Relaxed surfaces of AlP (P63mc)

Miller indices refer to the conventional cell with roughly a = 3.9 Å, c = 6.3 Å. A slab's termination, or an adsorbate's site, needn't be the most stable one. Unless it was free, the lattice is the bulk crystal's, which may come from another functional.

A (10-10) slab (10 Al and 10 P atoms), relaxed in r2SCAN:
20
Lattice="3.8679 0 0 0 6.35 0 0 0 28.4353" pbc="T T F"
P 1.934 2.456 6.785
Al 1.934 0.317 7.469
Al 0 3.064 7.987
P 0 5.501 8.079
P 0 2.354 10.287
Al 0 6.326 10.347
Al 1.934 3.117 11.415
P 1.934 5.505 11.435
P 1.934 2.339 13.657
Al 1.934 6.311 13.667
Al 0 3.136 14.768
P 0 5.514 14.778
P 0 2.33 17
Al 0 6.292 17.02
Al 1.934 3.151 18.088
P 1.934 5.529 18.148
P 1.934 2.326 20.356
Al 1.934 6.239 20.448
Al 0 3.492 20.966
P 0 5.631 21.65

A (11-20) slab (14 Al and 14 P atoms), relaxed in r2SCAN:
28
Lattice="6.35 0 0 0 6.6994 0 0 0 25.5236" pbc="T T F"
P 5.561 2.138 6.811
P 2.386 4.562 6.811
Al 3.388 2.586 7.401
Al 0.213 4.113 7.401
Al 6.291 1.142 8.818
Al 3.116 5.557 8.818
P 2.34 1.11 8.888
P 5.515 5.589 8.888
Al 3.133 2.231 10.842
P 5.52 2.224 10.812
P 2.344 4.475 10.812
Al 6.308 4.468 10.842
P 2.334 1.109 12.762
Al 6.303 1.126 12.762
Al 3.128 5.573 12.762
P 5.509 5.59 12.762
Al 3.133 2.231 14.682
P 5.52 2.224 14.711
P 2.344 4.475 14.711
Al 6.308 4.468 14.682
P 2.34 1.11 16.636
P 5.515 5.589 16.636
Al 6.291 1.142 16.706
Al 3.116 5.557 16.706
Al 3.388 2.586 18.122
Al 0.213 4.113 18.122
P 5.561 2.138 18.713
P 2.386 4.562 18.713

A (21-30) slab (18 Al and 18 P atoms), relaxed in r2SCAN:
36
Lattice="6.35 0 0 0 10.2335 0 0 0 24.4705" pbc="T T F"
P 2.387 8.115 6.808
P 5.548 5.738 7.263
Al 0.23 7.772 7.48
Al 3.376 6.29 7.772
P 2.413 1.526 8.025
P 5.481 9.497 8.643
Al 3.051 9.56 8.56
Al 0.27 1.297 8.693
Al 6.291 5.122 9.408
P 2.337 5.088 9.494
Al 3.106 2.845 9.829
P 5.503 2.928 9.918
P 2.332 8.768 10.724
Al 6.294 8.76 10.797
Al 3.114 6.572 11.197
P 5.503 6.555 11.159
P 2.332 2.191 11.999
Al 6.294 2.207 12.055
Al 3.119 10.219 12.415
P 5.507 0.002 12.472
P 2.328 5.871 13.311
Al 6.289 5.854 13.274
Al 3.119 3.666 13.673
P 5.507 3.658 13.747
P 2.328 9.498 14.552
Al 6.281 9.581 14.642
P 5.512 7.338 14.976
Al 3.116 7.304 15.062
Al 3.445 0.896 15.778
P 2.306 2.929 15.827
Al 6.226 2.866 15.91
P 5.588 0.667 16.445
Al 0.201 6.137 16.699
Al 3.405 4.655 16.991
P 2.373 6.688 17.208
P 5.562 4.311 17.663

A (10-13) slab (28 Al and 28 P atoms), relaxed in r2SCAN with the first 24 atoms held:
56
Lattice="7.7358 0 0 1.9339 11.8872 0 0 0 25.1769" pbc="T T F"
Al 1.934 6.032 10.539
Al 5.802 6.032 10.539
P 3.868 10.135 10.761
P 7.736 10.135 10.761
Al 1.934 11.503 10.837
Al 5.802 11.503 10.837
P 1.934 3.719 11.059
P 5.802 3.719 11.059
Al 3.868 3.2 12.328
Al 7.736 3.2 12.328
P 1.934 7.303 12.551
P 5.802 7.303 12.551
Al 3.868 8.672 12.626
Al 7.736 8.672 12.626
P 3.868 0.887 12.849
P 7.736 0.887 12.849
Al 1.934 0.368 14.117
Al 5.802 0.368 14.117
P 3.868 4.471 14.34
P 7.736 4.471 14.34
Al 1.934 5.84 14.416
Al 5.802 5.84 14.416
P 3.868 9.943 14.638
P 7.736 9.943 14.638
P 1.939 3.836 7.024
P 5.796 3.821 7.043
P 1.972 9.211 7.312
P 5.764 9.211 7.312
Al 6.464 11.351 7.469
Al 9.008 11.352 7.469
Al 3.87 4.911 7.716
Al 7.734 4.893 7.699
Al 7.736 8.882 8.598
Al 3.868 8.95 8.649
P 3.851 1.116 8.992
P 7.753 1.116 8.991
Al 1.934 2.494 8.958
Al 5.802 2.482 8.991
P 3.868 6.607 9.31
P 7.736 6.586 9.305
Al 1.936 9.431 15.993
Al 5.8 9.567 15.954
P 5.803 1.593 16.085
P 1.932 1.761 16.181
Al 3.965 3.026 16.268
Al 7.638 3.028 16.265
P 5.801 7.242 16.349
P 1.934 7.001 16.537
Al 4.006 6.069 17.187
Al 7.597 6.068 17.182
Al 7.744 11.609 17.447
Al 3.861 11.691 17.447
P 1.953 10.547 18.067
P 5.785 10.58 18.074
P 4.658 4.162 18.281
P 6.946 4.162 18.279
